Relaxed surfaces of TiZnCu2Cr8S16 (P-4m2)

Miller indices refer to the conventional cell with roughly a = 7.0 Å, c = 10.0 Å. A slab's termination, or an adsorbate's site, needn't be the most stable one. Unless it was free, the lattice is the bulk crystal's, which may come from another functional.

A (001) slab (16 Cr, 4 Cu, 32 S, 2 Ti and 2 Zn atoms, net moment 48 μB), relaxed in r2SCAN with the first 28 atoms held:
56
Lattice="7.0548 0 0 0 7.0548 0 0 0 33.4164" pbc="T T F"
S 1.628 3.527 12.293
S 5.427 3.527 12.293
Cr 0 1.742 12.44
Cr 0 5.313 12.44
S 1.645 0 12.475
S 5.41 0 12.475
Zn 3.527 3.527 13.639
Cr 1.742 0 14.839
Cr 5.313 0 14.839
S 0 1.645 14.803
S 0 5.41 14.803
S 3.527 1.628 14.985
S 3.527 5.427 14.985
Cu 0 3.527 16.107
S 1.875 0 17.309
S 5.18 0 17.309
Cr 3.527 1.831 17.386
Cr 3.527 5.224 17.386
S 1.878 3.527 17.451
S 5.177 3.527 17.451
Ti 0 0 18.619
S 3.527 1.878 19.787
S 3.527 5.177 19.787
S 0 1.875 19.928
Cr 1.831 3.527 19.851
Cr 5.224 3.527 19.851
S 0 5.18 19.928
Cu 3.527 0 21.13
S 1.896 0 7.276
S 5.158 0 7.276
S 1.944 3.527 7.512
S 5.111 3.527 7.512
Cr 3.527 1.808 7.632
Cr 3.527 5.247 7.632
Ti 0 0 8.533
S 0 1.855 9.943
S 3.527 1.891 9.923
Cr 1.813 3.527 9.907
Cr 5.242 3.527 9.907
S 0 5.2 9.943
S 3.527 5.164 9.923
Cu 3.527 0 11.213
S 1.637 3.527 22.266
S 5.418 3.527 22.266
S 1.644 0 22.381
S 5.411 0 22.381
Cr 0 1.739 22.39
Cr 0 5.316 22.39
Zn 3.527 3.527 23.709
Cr 1.87 0 24.675
Cr 5.185 0 24.675
S 0 1.481 24.806
S 0 5.574 24.806
S 3.527 1.605 25.007
S 3.527 5.449 25.007
Cu 0 3.527 25.077

A (001) slab (16 Cr, 4 Cu, 32 S, 2 Ti and 2 Zn atoms, net moment 48 μB), relaxed in r2SCAN with the first 28 atoms held:
56
Lattice="7.0548 0 0 0 7.0548 0 0 0 33.4962" pbc="T T F"
S 1.875 0 12.366
S 5.18 0 12.366
Cr 3.527 1.831 12.443
Cr 3.527 5.224 12.443
S 1.878 3.527 12.507
S 5.177 3.527 12.507
Ti 0 0 13.675
S 3.527 1.878 14.843
S 3.527 5.177 14.843
Cr 1.831 3.527 14.908
Cr 5.224 3.527 14.908
S 0 1.875 14.985
S 0 5.18 14.985
Cu 3.527 0 16.187
S 1.628 3.527 17.309
S 5.427 3.527 17.309
S 1.645 0 17.491
S 5.41 0 17.491
Cr 0 1.742 17.456
Cr 0 5.313 17.456
Zn 3.527 3.527 18.655
S 0 1.645 19.819
S 0 5.41 19.819
Cr 1.742 0 19.854
Cr 5.313 0 19.854
S 3.527 1.628 20.001
S 3.527 5.427 20.001
Cu 0 3.527 21.123
S 1.571 3.527 7.308
S 5.483 3.527 7.308
S 1.581 0 7.56
S 5.473 0 7.56
Cr 0 1.811 7.706
Cr 0 5.243 7.706
Zn 3.527 3.527 8.542
Cr 1.756 0 9.879
Cr 5.299 0 9.879
S 0 1.647 9.962
S 3.527 1.639 10.029
S 0 5.408 9.962
S 3.527 5.416 10.029
Cu 0 3.527 11.222
S 1.876 0 22.386
S 5.179 0 22.386
Cr 3.527 1.857 22.359
S 1.87 3.527 22.392
S 5.184 3.527 22.392
Cr 3.527 5.198 22.359
Ti 0 0 23.794
Cu 3.527 0 24.319
Cr 1.724 3.527 24.699
Cr 5.331 3.527 24.699
S 3.527 2.032 24.948
S 3.527 5.023 24.948
S 0 1.917 25.077
S 0 5.138 25.077

A (103) slab (32 Cr, 8 Cu, 64 S, 4 Ti and 4 Zn atoms, net moment 96 μB), relaxed in r2SCAN with the first 40 atoms held:
112
Lattice="7.0548 0 0 0 23.3905 0 0 0 27.46" pbc="T T F"
Cu 0 8.502 11.533
Cu 3.527 20.178 11.494
S 3.527 10.698 11.74
S 0 22.386 11.784
S 1.875 4.798 11.948
S 5.18 4.798 11.948
S 0 10.76 11.912
S 3.527 22.449 11.91
S 1.628 16.509 11.98
S 5.427 16.509 11.98
Cr 0 14.831 12.608
Cr 3.527 3.109 12.658
S 1.878 1.546 13.321
S 5.177 1.546 13.321
S 1.645 13.24 13.318
S 5.41 13.24 13.318
S 3.527 7.261 13.358
S 0 18.994 13.38
S 0 7.354 13.515
S 3.527 19.051 13.509
Zn 3.527 9.552 13.767
Ti 0 21.248 13.767
Cr 3.527 0.039 14.102
Cr 0 11.679 14.092
Cr 1.742 5.85 14.183
Cr 5.313 5.85 14.183
Cr 1.831 17.531 14.153
Cr 5.224 17.531 14.153
Cu 0 2.118 14.537
Cu 3.527 13.795 14.498
S 3.527 4.315 14.744
S 0 16.003 14.787
S 0 4.377 14.916
S 3.527 16.066 14.914
S 1.628 10.125 14.984
S 5.427 10.125 14.984
S 1.875 21.805 14.951
S 5.18 21.805 14.951
Cr 0 8.447 15.612
Cr 3.527 20.116 15.662
S 3.527 20.024 7.261
S 3.527 8.467 7.522
S 0 20.137 7.506
S 0 8.552 7.554
Cr 1.745 7.118 8.282
Cr 5.31 7.118 8.282
Cr 1.828 18.767 8.272
Cr 5.227 18.767 8.272
Zn 3.527 21.885 8.507
S 0 5.442 8.63
S 3.527 17.15 8.649
S 3.527 5.633 8.761
S 0 17.321 8.782
S 1.823 11.216 8.911
S 5.231 11.216 8.911
S 1.616 22.937 8.97
S 5.439 22.937 8.97
Cu 3.527 3.601 9.272
Cu 0 15.303 9.278
Ti 0 9.991 9.429
Cr 0 21.3 9.539
Cr 3.527 9.647 9.613
S 3.527 13.672 10.347
S 0 2.102 10.43
S 1.894 8.029 10.382
S 5.161 8.029 10.382
S 1.637 19.676 10.362
S 5.417 19.676 10.362
S 3.527 1.949 10.554
Ti 0 4.301 10.645
S 0 13.663 10.555
Zn 3.527 15.97 10.649
Cr 1.78 0.496 11.12
Cr 5.275 0.496 11.12
Cr 3.527 6.43 11.127
Cr 1.816 12.264 11.133
Cr 5.239 12.264 11.133
Cr 0 18.089 11.091
S 1.603 6.828 16.34
S 5.452 6.828 16.34
S 3.527 0.909 16.364
S 0 12.629 16.367
S 3.527 12.613 16.441
S 1.921 18.518 16.367
S 5.133 18.518 16.367
S 0 0.94 16.457
Ti 0 14.916 16.847
Zn 3.527 3.247 16.877
Cu 3.527 7.584 17.039
Cr 3.527 16.9 17.046
Cr 0 5.159 17.072
Cr 1.752 11.11 17.135
Cr 5.303 11.11 17.135
Cu 0 19.303 17.11
Cr 1.796 22.866 17.156
Cr 5.259 22.866 17.156
S 0 9.622 17.744
S 3.527 21.324 17.735
S 3.527 9.631 17.879
S 0 21.358 17.931
S 1.594 3.768 18.062
S 5.46 3.768 18.062
S 1.897 15.44 18.052
S 5.158 15.44 18.052
Cr 0 2.089 18.441
Cr 3.527 13.697 18.45
S 1.69 0.559 19.312
S 5.365 0.559 19.312
S 1.871 12.226 19.333
S 5.184 12.226 19.333
Cr 3.527 10.822 19.781
Cr 0 22.614 19.784
